Relaxed structures from a DFT study of Se on Si's site at the coherent twin boundary on (111) in SiC (F-43m)

They can include metastable forms and reference structures, such as a clean host or a free molecule. Learned potentials proposed many of the starting structures, and made any amorphous part.

A guest at one site (C168SeSi167), relaxed in r2SCAN:
336
Lattice="9.2414 -5.3355 0 0 10.671 0 0 0 35.2273" pbc="T T T"
C 4.62 -2.669 1.876
C 7.691 -2.662 1.857
C 3.094 -0.007 1.866
C 6.162 0.001 1.876
C 1.541 2.682 1.866
C 4.632 2.674 1.857
C 7.703 2.667 1.876
C 0 5.335 1.876
C 3.083 5.335 1.876
C 6.162 5.337 1.876
C 9.23 5.328 1.866
C 1.541 7.991 1.857
Si 6.16 -3.557 2.499
Si 9.238 -3.554 2.461
Si 4.626 -0.892 2.5
Si 7.701 -0.888 2.499
Si 3.086 1.781 2.461
Si 6.164 1.779 2.499
Si 4.623 4.448 2.499
Si 7.698 4.444 2.5
Si 1.541 4.451 2.5
Si 0 7.112 2.499
Si 3.082 7.112 2.499
Si 1.541 9.776 2.461
C 9.102 -3.476 4.363
C 4.618 -0.887 4.398
C 7.693 -0.882 4.39
C 6.172 1.782 4.39
C 9.24 1.767 4.39
C 3.221 1.859 4.363
C 1.541 4.442 4.398
C 7.706 4.448 4.398
C 4.63 4.453 4.39
C 3.083 7.103 4.39
C 6.151 7.118 4.39
C 1.541 9.62 4.363
Se 1.541 0.889 4.521
Si 6.164 -1.78 5.03
Si 7.702 0.889 5.024
Si 6.16 3.556 5.029
Si 1.541 6.227 5.03
Si 4.622 6.225 5.024
Si 9.228 -1.736 5.053
Si 4.666 0.88 5.053
Si 9.213 3.523 5.053
Si 3.096 3.6 5.053
Si 7.658 6.216 5.053
Si 3.111 8.859 5.053
C 3.085 -1.779 6.922
C 6.164 -1.78 6.914
C 4.624 0.887 6.922
C 7.702 0.889 6.912
C 0.002 3.56 6.922
C 3.08 3.56 6.922
C 6.16 3.556 6.914
C 9.239 3.556 6.922
C 1.541 6.227 6.914
C 4.622 6.225 6.912
C 7.7 6.222 6.922
C 1.541 0.889 6.996
Si 4.625 -2.668 7.555
Si 7.704 -2.669 7.551
Si 0.016 0.009 7.55
Si 3.066 0.009 7.55
Si 6.163 -0.003 7.555
Si 1.541 2.65 7.55
Si 4.619 2.666 7.551
Si 7.699 2.668 7.555
Si 0.002 5.338 7.555
Si 3.08 5.338 7.555
Si 6.16 5.333 7.555
Si 1.541 8.006 7.551
C 4.624 -2.67 9.443
C 7.704 -2.669 9.442
C 6.165 -0.001 9.443
C 4.62 2.667 9.442
C 7.699 2.666 9.443
C 0.001 5.339 9.443
C 3.082 5.339 9.443
C 6.159 5.334 9.443
C 1.541 8.005 9.442
C 3.09 -0.005 9.45
C 1.541 2.678 9.45
C 9.234 5.33 9.45
Si 3.084 -1.777 10.071
Si 6.164 -1.78 10.069
Si 1.541 0.889 10.059
Si 4.622 0.886 10.071
Si 7.702 0.889 10.071
Si 0.003 3.559 10.071
Si 3.079 3.559 10.071
Si 6.16 3.556 10.069
Si 9.24 3.558 10.071
Si 1.541 6.227 10.069
Si 4.622 6.225 10.071
Si 7.702 6.222 10.071
C 7.701 -4.445 11.956
C 6.162 -1.779 11.955
C 1.541 0.889 11.952
C 4.623 0.89 11.956
C 7.702 0.889 11.956
C -0.001 3.558 11.956
C 3.083 3.558 11.956
C 6.162 3.557 11.955
C 1.541 6.225 11.955
C 4.622 6.225 11.956
C 0.001 8.891 11.956
C 3.081 8.891 11.956
Si 6.162 -3.557 12.583
Si 1.541 -0.888 12.581
Si 4.621 -0.889 12.582
Si 7.702 -0.889 12.583
Si 0.002 1.778 12.581
Si 3.081 1.778 12.581
Si 6.162 1.779 12.583
Si 1.541 4.446 12.582
Si 4.622 4.446 12.583
Si 7.702 4.446 12.582
Si 0.001 7.114 12.583
Si 3.081 7.114 12.583
C 6.161 -3.557 14.47
C 1.541 -0.889 14.468
C 4.622 -0.889 14.469
C 7.702 -0.889 14.47
C 0.001 1.778 14.468
C 3.081 1.778 14.468
C 6.162 1.779 14.47
C 1.541 4.446 14.469
C 4.622 4.446 14.47
C 7.702 4.446 14.469
C 0.001 7.113 14.47
C 3.081 7.113 14.47
Si 4.621 -2.668 15.096
Si 7.702 -2.668 15.096
Si 0.001 0 15.095
Si 3.081 0 15.095
Si 6.162 0 15.096
Si 1.541 2.667 15.095
Si 4.621 2.668 15.096
Si 7.702 2.668 15.096
Si 0.001 5.335 15.096
Si 3.081 5.335 15.096
Si 6.162 5.336 15.096
Si 1.541 8.003 15.096
C 4.621 -2.668 16.983
C 7.702 -2.668 16.982
C 0.001 0 16.982
C 3.081 0 16.982
C 6.162 0 16.983
C 1.541 2.668 16.982
C 4.622 2.668 16.982
C 7.702 2.668 16.983
C 0.001 5.335 16.983
C 3.081 5.335 16.983
C 6.162 5.335 16.983
C 1.541 8.003 16.982
Si 7.702 -4.446 17.609
Si 3.081 -1.779 17.609
Si 6.162 -1.779 17.609
Si 1.541 0.889 17.609
Si 4.621 0.889 17.609
Si 7.702 0.889 17.609
Si 0.001 3.557 17.609
Si 3.081 3.557 17.609
Si 6.162 3.557 17.609
Si 1.541 6.225 17.609
Si 4.622 6.225 17.609
Si 0.001 8.892 17.609
C 7.702 -4.446 19.496
C 3.081 -1.779 19.496
C 6.162 -1.779 19.496
C 1.541 0.889 19.495
C 4.622 0.889 19.496
C 7.702 0.889 19.496
C 0.001 3.557 19.496
C 3.081 3.557 19.496
C 6.162 3.557 19.496
C 1.541 6.225 19.496
C 4.622 6.225 19.496
C 0.001 8.892 19.496
Si 6.162 -3.557 20.122
Si 1.541 -0.889 20.122
Si 4.622 -0.889 20.122
Si 7.702 -0.889 20.122
Si 0.001 1.778 20.122
Si 3.081 1.778 20.122
Si 6.162 1.778 20.122
Si 1.541 4.446 20.122
Si 4.622 4.446 20.122
Si 7.702 4.446 20.122
Si 0.001 7.114 20.122
Si 3.081 7.114 20.122
C 6.162 -3.557 22.009
C 1.541 -0.889 22.009
C 4.622 -0.889 22.009
C 7.702 -0.889 22.009
C 0.001 1.778 22.009
C 3.081 1.778 22.009
C 6.162 1.778 22.009
C 1.541 4.446 22.009
C 4.622 4.446 22.009
C 7.702 4.446 22.009
C 0.001 7.114 22.009
C 3.081 7.114 22.009
Si 4.622 -2.668 22.635
Si 7.702 -2.668 22.635
Si 0.001 0 22.635
Si 3.081 0 22.635
Si 6.162 0 22.635
Si 1.541 2.668 22.635
Si 4.622 2.668 22.635
Si 7.702 2.668 22.635
Si 0.001 5.335 22.635
Si 3.081 5.335 22.635
Si 6.162 5.335 22.635
Si 1.541 8.003 22.635
C 4.622 -2.668 24.521
C 7.702 -2.668 24.521
C 0.001 0 24.521
C 3.081 0 24.521
C 6.162 0 24.521
C 1.541 2.668 24.521
C 4.622 2.668 24.521
C 7.702 2.668 24.521
C 0.001 5.335 24.521
C 3.081 5.335 24.521
C 6.162 5.335 24.521
C 1.541 8.003 24.521
Si 7.702 -4.446 25.152
Si 3.081 -1.779 25.152
Si 6.162 -1.779 25.152
Si 1.541 0.889 25.152
Si 4.622 0.889 25.152
Si 7.702 0.889 25.152
Si 0.001 3.557 25.152
Si 3.081 3.557 25.152
Si 6.162 3.557 25.152
Si 1.541 6.225 25.152
Si 4.622 6.225 25.152
Si 0.001 8.892 25.152
C 7.702 -4.446 27.044
C 3.081 -1.779 27.044
C 6.162 -1.779 27.044
C 1.541 0.889 27.044
C 4.622 0.889 27.044
C 7.702 0.889 27.044
C 0.001 3.557 27.044
C 3.081 3.557 27.044
C 6.162 3.557 27.044
C 1.541 6.225 27.044
C 4.622 6.225 27.044
C 0.001 8.892 27.044
Si 4.621 -2.668 27.669
Si 7.702 -2.668 27.669
Si 0.001 0 27.669
Si 3.081 0 27.669
Si 6.162 0 27.669
Si 1.541 2.667 27.669
Si 4.622 2.668 27.669
Si 7.702 2.668 27.669
Si 0.001 5.335 27.669
Si 3.081 5.335 27.669
Si 6.162 5.335 27.669
Si 1.541 8.003 27.669
C 4.621 -2.668 29.555
C 7.702 -2.668 29.556
C 0.001 0 29.555
C 3.081 0 29.555
C 6.162 0 29.555
C 1.541 2.667 29.555
C 4.622 2.668 29.556
C 7.702 2.668 29.555
C 0.001 5.335 29.555
C 3.081 5.335 29.555
C 6.162 5.336 29.555
C 1.541 8.003 29.556
Si 6.161 -3.557 30.182
Si 1.541 -0.889 30.182
Si 4.621 -0.889 30.181
Si 7.702 -0.889 30.182
Si 0.001 1.778 30.182
Si 3.081 1.778 30.182
Si 6.162 1.778 30.182
Si 1.541 4.446 30.181
Si 4.622 4.446 30.182
Si 7.703 4.446 30.181
Si 0.001 7.113 30.182
Si 3.081 7.113 30.182
C 6.161 -3.557 32.069
C 1.541 -0.889 32.069
C 4.62 -0.889 32.067
C 7.701 -0.889 32.069
C 0.001 1.778 32.069
C 3.081 1.778 32.069
C 6.163 1.779 32.069
C 1.541 4.445 32.067
C 4.622 4.447 32.069
C 7.703 4.447 32.067
C 0.001 7.113 32.069
C 3.081 7.113 32.069
Si 7.701 -4.446 32.694
Si 3.081 -1.78 32.694
Si 6.159 -1.777 32.694
Si 1.541 0.889 32.697
Si 4.622 0.89 32.694
Si 7.702 0.889 32.698
Si 0 3.557 32.694
Si 3.082 3.557 32.694
Si 6.164 3.558 32.694
Si 1.541 6.222 32.694
Si 4.622 6.225 32.698
Si 0.001 8.892 32.694
C 7.7 -4.444 34.581
C 6.157 -1.776 34.58
C 9.24 -1.778 34.581
C 1.541 0.889 34.587
C 4.623 0.891 34.581
C 7.702 0.889 34.587
C 3.084 3.557 34.581
C 6.167 3.56 34.58
C 1.541 6.219 34.58
C 4.622 6.225 34.587
C 0.002 8.89 34.581
C 3.08 8.89 34.581
Si 4.62 -2.667 35.212
Si 7.695 -2.664 35.202
Si 3.087 -0.003 35.205
Si 6.16 0.001 35.212
Si 1.541 2.674 35.205
Si 4.628 2.672 35.202
Si 7.704 2.669 35.212
Si 0.001 5.334 35.212
Si 3.081 5.334 35.212
Si 6.163 5.336 35.212
Si 9.237 5.332 35.205
Si 1.541 7.995 35.202

A guest at one site (C168SeSi167), relaxed in r2SCAN:
336
Lattice="9.2414 -5.3355 0 0 10.671 0 0 0 35.2273" pbc="T T T"
C 4.621 -2.668 1.874
C 7.702 -2.668 1.874
C 0.001 0 1.874
C 3.081 0 1.875
C 6.161 0 1.874
C 1.541 2.667 1.875
C 4.621 2.667 1.875
C 7.702 2.667 1.874
C 0.001 5.335 1.874
C 3.081 5.335 1.874
C 6.161 5.335 1.874
C 1.541 8.003 1.874
Si 6.162 -3.557 2.499
Si 1.541 -0.889 2.501
Si 4.621 -0.889 2.501
Si 7.702 -0.889 2.5
Si 0.001 1.778 2.501
Si 3.081 1.778 2.502
Si 6.161 1.778 2.501
Si 1.541 4.446 2.501
Si 4.621 4.446 2.501
Si 7.702 4.446 2.5
Si 0.001 7.114 2.499
Si 3.081 7.114 2.5
C 6.162 -3.557 4.385
C 1.541 -0.89 4.389
C 4.621 -0.89 4.389
C 7.701 -0.889 4.387
C 0.001 1.778 4.389
C 3.081 1.778 4.39
C 6.162 1.778 4.389
C 1.541 4.446 4.389
C 4.621 4.446 4.389
C 7.702 4.446 4.387
C 0.001 7.114 4.385
C 3.081 7.113 4.387
Si 7.701 -4.446 5.013
Si 6.162 -1.78 5.013
Si 1.541 0.889 5.015
Si 4.622 0.889 5.016
Si 7.703 0.889 5.013
Si -0.001 3.558 5.013
Si 3.081 3.557 5.016
Si 6.163 3.558 5.013
Si 1.54 6.225 5.013
Si 4.622 6.225 5.013
Si 0.001 8.891 5.013
Si 3.081 8.891 5.013
C 7.699 -4.446 6.899
C 6.162 -1.781 6.899
C 9.24 -1.777 6.898
C 1.539 0.888 6.904
C 4.623 0.888 6.904
C 7.704 0.89 6.899
C 3.081 3.559 6.904
C 6.164 3.558 6.898
C 1.539 6.226 6.899
C 4.623 6.226 6.899
C 0 8.89 6.899
C 3.081 8.889 6.898
Si 4.622 -2.667 7.534
Si 7.702 -2.669 7.534
Si 3.081 -0.006 7.53
Si 6.169 -0.004 7.528
Si 1.536 2.671 7.53
Si 4.627 2.671 7.53
Si 7.702 2.667 7.534
Si 0.001 5.335 7.534
Si 3.081 5.343 7.528
Si 6.161 5.335 7.534
Si 9.235 5.331 7.528
Si 1.541 8.004 7.534
C 4.623 -2.667 9.43
C 7.702 -2.67 9.43
C 3.081 -0.014 9.423
C 6.173 -0.007 9.413
C 1.529 2.674 9.423
C 4.633 2.674 9.423
C 7.701 2.666 9.43
C 0.002 5.336 9.43
C 3.081 5.349 9.413
C 6.16 5.336 9.43
C 9.23 5.329 9.413
C 1.54 8.004 9.43
Si 1.535 0.886 10.019
Si 4.627 0.886 10.019
Si 3.081 3.563 10.019
Si 6.163 -1.78 10.053
Si 9.238 -1.777 10.056
Si 7.704 0.888 10.053
Si 6.165 3.559 10.056
Si 9.24 3.556 10.053
Si 1.541 6.227 10.053
Si 4.622 6.227 10.053
Si 7.7 6.224 10.053
Si 3.081 8.888 10.056
C 6.171 -1.788 11.943
C 1.397 0.806 11.92
C 4.765 0.806 11.92
C 7.714 0.885 11.943
C 9.232 3.548 11.943
C 3.081 3.723 11.92
C 1.538 6.237 11.943
C 4.624 6.237 11.943
C 7.689 6.221 11.943
C 3.081 -1.775 11.951
C 0.004 3.555 11.951
C 6.158 3.555 11.951
Se 3.081 1.778 12.077
Si 6.162 -3.557 12.578
Si 9.197 -3.549 12.606
Si 4.637 -0.932 12.606
Si 7.7 -0.889 12.583
Si 6.206 1.786 12.606
Si 7.703 4.447 12.583
Si 1.512 4.481 12.606
Si 4.65 4.481 12.606
Si 0.001 7.114 12.578
Si 3.081 7.112 12.583
Si 1.525 9.739 12.606
C 6.161 -3.557 14.467
C 9.239 -3.554 14.475
C 4.62 -0.893 14.475
C 7.7 -0.888 14.468
C 3.081 1.778 14.542
C 6.164 1.781 14.475
C 1.537 4.447 14.475
C 4.625 4.447 14.475
C 7.704 4.447 14.468
C 0.001 7.114 14.467
C 3.081 7.112 14.468
C 1.542 9.778 14.475
Si 7.701 -2.665 15.104
Si 0.003 0.001 15.098
Si 3.081 0.015 15.098
Si 6.159 0.001 15.098
Si 9.239 -0.001 15.104
Si 1.554 2.66 15.098
Si 4.608 2.66 15.098
Si 7.703 2.671 15.104
Si 3.081 5.332 15.098
Si 6.165 5.335 15.104
Si 1.543 8 15.104
Si 4.619 8 15.104
C 7.699 -2.666 16.988
C 0.002 0.001 16.984
C 3.081 -0.009 16.993
C 6.16 0.001 16.985
C 9.239 0.001 16.987
C 1.533 2.672 16.993
C 4.629 2.672 16.993
C 7.704 2.669 16.988
C 3.081 5.334 16.985
C 6.164 5.336 16.988
C 1.541 8 16.988
C 4.621 8 16.987
Si 7.703 -4.445 17.614
Si 6.16 -1.778 17.614
Si 1.544 0.891 17.613
Si 4.618 0.891 17.613
Si 7.7 0.89 17.614
Si -0.001 3.557 17.617
Si 3.081 3.553 17.613
Si 6.162 3.557 17.617
Si 1.541 6.222 17.614
Si 4.621 6.222 17.614
Si 0.002 8.893 17.614
Si 3.081 8.891 17.617
C 7.703 -4.446 19.501
C 6.16 -1.778 19.501
C 9.239 -1.777 19.504
C 1.541 0.889 19.501
C 4.621 0.889 19.501
C 7.701 0.89 19.501
C 3.081 3.557 19.501
C 6.164 3.558 19.504
C 1.541 6.223 19.501
C 4.621 6.223 19.501
C 0.002 8.893 19.5
C 3.081 8.889 19.504
Si 6.161 -3.557 20.127
Si 1.542 -0.889 20.128
Si 4.62 -0.889 20.128
Si 7.7 -0.889 20.129
Si 0.001 1.779 20.128
Si 3.081 1.778 20.127
Si 6.161 1.779 20.128
Si 1.54 4.445 20.128
Si 4.622 4.445 20.128
Si 7.703 4.447 20.129
Si 0 7.114 20.127
Si 3.081 7.112 20.129
C 6.161 -3.557 22.014
C 1.541 -0.89 22.015
C 4.621 -0.89 22.015
C 7.701 -0.889 22.015
C 0 1.778 22.015
C 3.081 1.778 22.015
C 6.161 1.778 22.015
C 1.541 4.446 22.015
C 4.621 4.446 22.015
C 7.703 4.447 22.015
C 0 7.114 22.014
C 3.081 7.113 22.015
Si 4.621 -2.668 22.641
Si 7.701 -2.668 22.641
Si 0.001 0 22.641
Si 3.081 0 22.641
Si 6.161 0 22.641
Si 1.541 2.667 22.641
Si 4.621 2.667 22.641
Si 7.702 2.668 22.641
Si 0 5.335 22.641
Si 3.081 5.335 22.641
Si 6.162 5.335 22.641
Si 1.541 8.003 22.641
C 4.621 -2.668 24.527
C 7.702 -2.668 24.527
C 0.001 0 24.527
C 3.081 0 24.527
C 6.161 0 24.527
C 1.541 2.668 24.527
C 4.621 2.668 24.527
C 7.702 2.668 24.527
C 0 5.335 24.527
C 3.081 5.335 24.527
C 6.162 5.335 24.527
C 1.541 8.003 24.527
Si 7.702 -4.446 25.158
Si 3.081 -1.779 25.158
Si 6.161 -1.779 25.158
Si 1.541 0.889 25.158
Si 4.621 0.889 25.158
Si 7.702 0.889 25.158
Si 0 3.557 25.158
Si 3.081 3.557 25.158
Si 6.161 3.557 25.158
Si 1.541 6.224 25.158
Si 4.621 6.224 25.158
Si 0.001 8.892 25.158
C 7.702 -4.446 27.05
C 3.081 -1.779 27.05
C 6.161 -1.779 27.05
C 1.541 0.889 27.05
C 4.621 0.889 27.05
C 7.702 0.889 27.05
C 0 3.557 27.05
C 3.081 3.557 27.05
C 6.161 3.557 27.05
C 1.541 6.225 27.05
C 4.621 6.225 27.05
C 0.001 8.892 27.05
Si 4.621 -2.668 27.675
Si 7.702 -2.668 27.675
Si 0.001 0 27.675
Si 3.081 0 27.675
Si 6.161 0 27.675
Si 1.541 2.668 27.675
Si 4.621 2.668 27.675
Si 7.702 2.668 27.675
Si 0.001 5.335 27.675
Si 3.081 5.335 27.675
Si 6.161 5.335 27.675
Si 1.541 8.003 27.675
C 4.621 -2.668 29.561
C 7.702 -2.668 29.561
C 0.001 0 29.561
C 3.081 0 29.561
C 6.161 0 29.561
C 1.541 2.668 29.561
C 4.621 2.668 29.561
C 7.702 2.668 29.561
C 0.001 5.335 29.561
C 3.081 5.335 29.561
C 6.161 5.335 29.561
C 1.541 8.003 29.561
Si 6.161 -3.557 30.188
Si 1.541 -0.889 30.188
Si 4.621 -0.889 30.188
Si 7.702 -0.89 30.188
Si 0.001 1.778 30.188
Si 3.081 1.778 30.188
Si 6.161 1.778 30.188
Si 1.541 4.446 30.188
Si 4.621 4.446 30.188
Si 7.702 4.446 30.188
Si 0.001 7.114 30.188
Si 3.081 7.114 30.188
C 6.161 -3.557 32.075
C 1.541 -0.889 32.075
C 4.621 -0.889 32.075
C 7.702 -0.89 32.075
C 0.001 1.778 32.075
C 3.081 1.778 32.075
C 6.161 1.778 32.075
C 1.541 4.446 32.075
C 4.621 4.446 32.075
C 7.702 4.446 32.075
C 0.001 7.114 32.075
C 3.081 7.114 32.075
Si 7.702 -4.447 32.701
Si 3.081 -1.779 32.701
Si 6.162 -1.779 32.701
Si 1.541 0.889 32.701
Si 4.621 0.889 32.701
Si 7.702 0.889 32.701
Si 0.001 3.557 32.701
Si 3.081 3.557 32.701
Si 6.161 3.557 32.701
Si 1.541 6.225 32.701
Si 4.621 6.225 32.701
Si 0.001 8.892 32.701
C 7.702 -4.447 34.588
C 3.081 -1.779 34.588
C 6.162 -1.779 34.588
C 1.541 0.889 34.588
C 4.621 0.889 34.588
C 7.702 0.889 34.588
C 0.001 3.557 34.588
C 3.081 3.557 34.588
C 6.161 3.557 34.588
C 1.541 6.225 34.588
C 4.621 6.225 34.588
C 0.001 8.892 34.588
Si 4.621 -2.668 35.214
Si 7.702 -2.668 35.214
Si 0.001 0 35.214
Si 3.081 0 35.215
Si 6.161 0 35.214
Si 1.541 2.667 35.215
Si 4.621 2.667 35.215
Si 7.702 2.667 35.214
Si 0.001 5.335 35.214
Si 3.081 5.335 35.214
Si 6.161 5.335 35.214
Si 1.541 8.003 35.214
